Relaxed structures: BeF2

In BeF2, one F atom in 16 was replaced by O or Cl. All runs used one cell of 24 atoms, in which the atoms and the lattice relaxed.

BeF2 (P41212), relaxed in r2SCAN:
{"group": "P4_12_12", "cell": {"a": 4.691, "c": 6.345}, "sites": [["Be", "4a", 0.184, 0.184, 0.5], ["F", "8b", 0.133, 0.7671, 0.9436]]}

BeF2 (P41212), relaxed in r2SCAN+D3(BJ)-ATM:
{"group": "P4_12_12", "cell": {"a": 4.638, "c": 6.212}, "sites": [["Be", "4a", 0.1782, 0.1782, 0.5], ["F", "8b", 0.1438, 0.7698, 0.9495]]}

BeF2 (P41212), relaxed in HISS:
{"group": "P4_12_12", "cell": {"a": 4.851, "c": 6.708}, "sites": [["Be", "4a", 0.204, 0.204, 0.5], ["F", "8b", 0.0941, 0.7588, 0.9235]]}

O substituting for F in BeF2 (P41212), 1 in 16, spin-polarized, relaxed in r2SCAN:
24
Lattice="-4.7234 4.6827 0.0001 4.7441 4.7034 -0.0241 0.0064 -4.6765 -6.2901" pbc="T T T"
Be -3.845 0.868 -6.288
F 1.161 -0.597 -5.96
F -3.642 -0.62 -5.929
F -3.446 1.726 -5.056
F 1.241 1.738 -5.066
Be 1.547 -1.465 -4.735
Be 1.494 3.227 -4.724
F -1.761 -1.261 -4.362
F -1.664 3.418 -4.432
F 0.647 3.635 -3.493
O 0.675 -1.073 -3.437
Be -0.855 3.834 -3.18
Be -0.891 -0.863 -3.137
F -1.122 0.631 -2.805
F -1.125 5.321 -2.844
F -1.247 2.982 -1.949
F 3.447 2.97 -1.943
Be -1.487 1.503 -1.575
Be -1.492 6.161 -1.596
F 1.752 1.247 -1.211
F 1.771 5.988 -1.226
F -0.61 1.113 -0.36
F -0.595 5.757 -0.401
Be 0.892 5.563 -0.024

O substituting for F in BeF2 (P41212), 1 in 16, spin-polarized, relaxed in PBEsol:
24
Lattice="-4.8422 4.8113 -0.0059 4.8675 4.8368 -0.0209 -0.0023 -4.8058 -6.5537" pbc="T T T"
Be -3.885 0.96 -6.551
F -3.726 -0.513 -6.096
F 1.193 -0.49 -6.112
F 1.249 1.915 -5.371
F -3.569 1.892 -5.344
Be 1.512 -1.439 -4.923
Be 1.464 3.387 -4.922
F -1.825 3.545 -4.552
F -1.929 -1.259 -4.47
O 0.568 -1.136 -3.66
F 0.544 3.7 -3.713
Be -0.976 -0.953 -3.276
Be -0.948 3.873 -3.317
F -1.185 5.346 -2.882
F -1.164 0.53 -2.847
F -1.278 2.942 -2.12
F 3.557 2.932 -2.112
Be -1.461 6.268 -1.665
Be -1.458 1.477 -1.647
F 1.924 1.257 -1.166
F 1.945 6.105 -1.198
F -0.501 1.184 -0.463
F -0.482 5.952 -0.505
Be 0.984 5.783 -0.024

O substituting for F in BeF2 (P41212), 1 in 16, spin-polarized, relaxed in r2SCAN+D3(BJ)-ATM:
24
Lattice="-4.6712 4.6279 0.0003 4.6863 4.643 -0.0224 0.0083 -4.62 -6.1514" pbc="T T T"
Be -3.83 0.831 -6.151
F 1.138 -0.643 -5.87
F -3.606 -0.664 -5.838
F -3.398 1.656 -4.907
F 1.238 1.661 -4.913
Be 1.556 -1.476 -4.631
Be 1.503 3.157 -4.619
F -1.6 3.362 -4.364
F -1.689 -1.261 -4.302
F 0.687 3.603 -3.382
O 0.718 -1.038 -3.326
Be -0.853 -0.822 -3.069
Be -0.819 3.813 -3.107
F -1.102 0.676 -2.784
F -1.098 5.307 -2.817
F -1.238 2.996 -1.862
F 3.402 2.983 -1.861
Be -1.506 6.114 -1.559
Be -1.499 1.511 -1.538
F 1.676 1.25 -1.225
F 1.692 5.93 -1.237
F -0.659 1.078 -0.313
F -0.647 5.671 -0.349
Be 0.849 5.465 -0.023

O substituting for F in BeF2 (P41212), 1 in 16, spin-polarized, relaxed in HSE06:
24
Lattice="-4.8714 4.843 0.0034 4.8895 4.8611 -0.0241 0.0095 -4.838 -6.6358" pbc="T T T"
Be -3.875 0.985 -6.63
F 1.218 -0.446 -6.154
F -3.725 -0.469 -6.127
F -3.591 1.954 -5.452
F 1.244 1.97 -5.468
Be 1.51 -1.429 -4.994
Be 1.456 3.425 -4.98
F -1.874 3.575 -4.568
F -1.974 -1.264 -4.486
F 0.51 3.714 -3.79
O 0.538 -1.153 -3.737
Be -0.967 3.873 -3.353
Be -1.006 -0.982 -3.305
F -1.197 5.328 -2.873
F -1.196 0.481 -2.836
F -1.266 2.908 -2.182
F 3.58 2.896 -2.172
Be -1.448 1.463 -1.664
Be -1.451 6.279 -1.679
F 1.98 1.241 -1.154
F 1.994 6.145 -1.168
F -0.458 1.193 -0.508
F -0.445 5.994 -0.54
Be 1.004 5.843 -0.019

O substituting for F in BeF2 (P41212), 1 in 16, spin-polarized, relaxed in HISS:
24
Lattice="-4.8773 4.8527 0.0051 4.8968 4.8723 -0.0247 0.0102 -4.8492 -6.6624" pbc="T T T"
Be -3.871 0.994 -6.655
F 1.221 -0.427 -6.162
F -3.728 -0.451 -6.133
F -3.596 1.978 -5.491
F 1.246 1.994 -5.506
Be 1.505 -1.423 -5.015
Be 1.453 3.44 -4.999
F -1.891 3.591 -4.574
F -1.99 -1.262 -4.492
O 0.523 -1.165 -3.764
F 0.497 3.713 -3.816
Be -0.973 3.873 -3.365
Be -1.014 -0.994 -3.317
F -1.197 5.319 -2.866
F -1.198 0.461 -2.83
F -1.269 2.893 -2.207
F 3.582 2.883 -2.196
Be -1.443 1.457 -1.671
Be -1.446 6.284 -1.684
F 2.015 6.153 -1.159
F 2 1.234 -1.146
F -0.427 6.016 -0.554
F -0.441 1.202 -0.524
Be 1.014 5.865 -0.019

Cl substituting for F in BeF2 (P41212), 1 in 16, relaxed in r2SCAN:
24
Lattice="-4.9687 4.73 0.0966 4.9762 4.7375 -0.0962 0.1317 -4.734 -6.6302" pbc="T T T"
Be 1.18 0.983 -6.612
F 1.378 -0.522 -6.266
F -3.832 -0.614 -6.066
F -3.405 1.802 -5.479
F 1.224 1.784 -5.286
Be 1.795 -1.477 -5.135
Be 1.492 3.262 -4.935
F -1.692 3.475 -4.647
F 2.991 3.457 -4.574
F 0.632 3.679 -3.718
Cl 0.788 -1.109 -3.369
Be -0.87 3.858 -3.378
Be -1.246 -0.909 -3.185
F -1.149 5.328 -2.983
F -1.565 0.546 -2.802
F -1.239 2.96 -2.175
F 3.33 2.889 -2.126
Be -1.465 6.113 -1.683
Be -1.481 1.542 -1.613
F -2.795 5.625 -1.079
F 2.177 6.218 -0.909
F -0.304 1.173 -0.684
F -0.325 5.911 -0.659
Be -3.891 5.554 -0.003

Cl substituting for F in BeF2 (P41212), 1 in 16, relaxed in PBEsol:
24
Lattice="-4.9981 4.8444 0.087 4.9997 4.8461 -0.1036 0.1308 -4.8337 -6.7846" pbc="T T T"
Be 1.203 1.077 -6.788
F 1.426 -0.411 -6.371
F -3.826 -0.479 -6.126
F -3.495 1.992 -5.679
F 1.198 1.951 -5.507
Be 1.779 -1.423 -5.264
Be 1.484 3.406 -5.062
F -1.731 3.566 -4.754
F 2.986 3.538 -4.659
F 0.605 3.746 -3.829
Cl 0.777 -1.062 -3.503
Be -0.901 3.877 -3.466
Be -1.255 -0.989 -3.254
F -1.189 5.326 -2.99
F -1.619 0.434 -2.78
F -1.243 2.895 -2.319
F 3.402 2.84 -2.245
Be -1.481 1.51 -1.665
Be -1.457 6.194 -1.729
F -2.788 5.779 -1.059
F 2.209 6.388 -0.939
F -0.289 1.184 -0.732
F -0.297 6.027 -0.716
Be -3.909 5.759 0.004

Cl substituting for F in BeF2 (P41212), 1 in 16, relaxed in r2SCAN+D3(BJ)-ATM:
24
Lattice="-4.9122 4.6672 0.0983 4.9219 4.6767 -0.0865 0.1266 -4.6802 -6.4942" pbc="T T T"
Be 1.116 0.919 -6.465
F 1.338 -0.591 -6.165
F 1.137 3.99 -6.089
F -3.312 1.692 -5.327
F 1.252 1.692 -5.129
Be 1.806 -1.509 -5.025
Be 1.514 3.182 -4.834
F -1.625 3.425 -4.566
F -1.907 -1.267 -4.427
F 0.68 3.647 -3.615
Cl 0.825 -1.143 -3.26
Be -0.822 3.843 -3.295
Be -1.19 -0.863 -3.133
F -1.104 5.322 -2.939
F -1.474 0.61 -2.802
F -1.206 2.987 -2.065
F 3.288 2.924 -2.039
Be -1.493 1.552 -1.567
Be -1.492 6.073 -1.637
F -2.872 5.602 -1.148
F 2.055 6.115 -0.963
F -0.395 1.155 -0.557
F -0.427 5.814 -0.547
Be -3.884 5.454 -0.004

Cl substituting for F in BeF2 (P41212), 1 in 16, relaxed in HISS:
24
Lattice="-4.9984 4.8868 0.0943 4.9995 4.8879 -0.1058 0.1362 -4.8794 -6.845" pbc="T T T"
Be 1.217 1.124 -6.86
F 1.45 -0.335 -6.379
F -3.809 -0.388 -6.112
F 1.505 -2.791 -5.888
F 1.204 2.055 -5.631
Be 1.785 -1.396 -5.326
Be 1.48 3.477 -5.108
F -1.744 3.611 -4.776
F 2.964 3.587 -4.67
F 0.585 3.754 -3.879
Cl 0.761 -1.094 -3.561
Be -0.906 3.863 -3.488
Be -1.264 -1.041 -3.267
F -1.195 5.276 -2.938
F -1.614 0.349 -2.721
F -1.235 2.82 -2.403
F 3.415 2.779 -2.317
Be -1.474 1.482 -1.676
Be -1.453 6.202 -1.729
F -2.778 5.834 -1.033
F 2.221 6.434 -0.96
F -0.279 1.204 -0.74
F -0.283 6.079 -0.73
Be -3.905 5.854 0.014
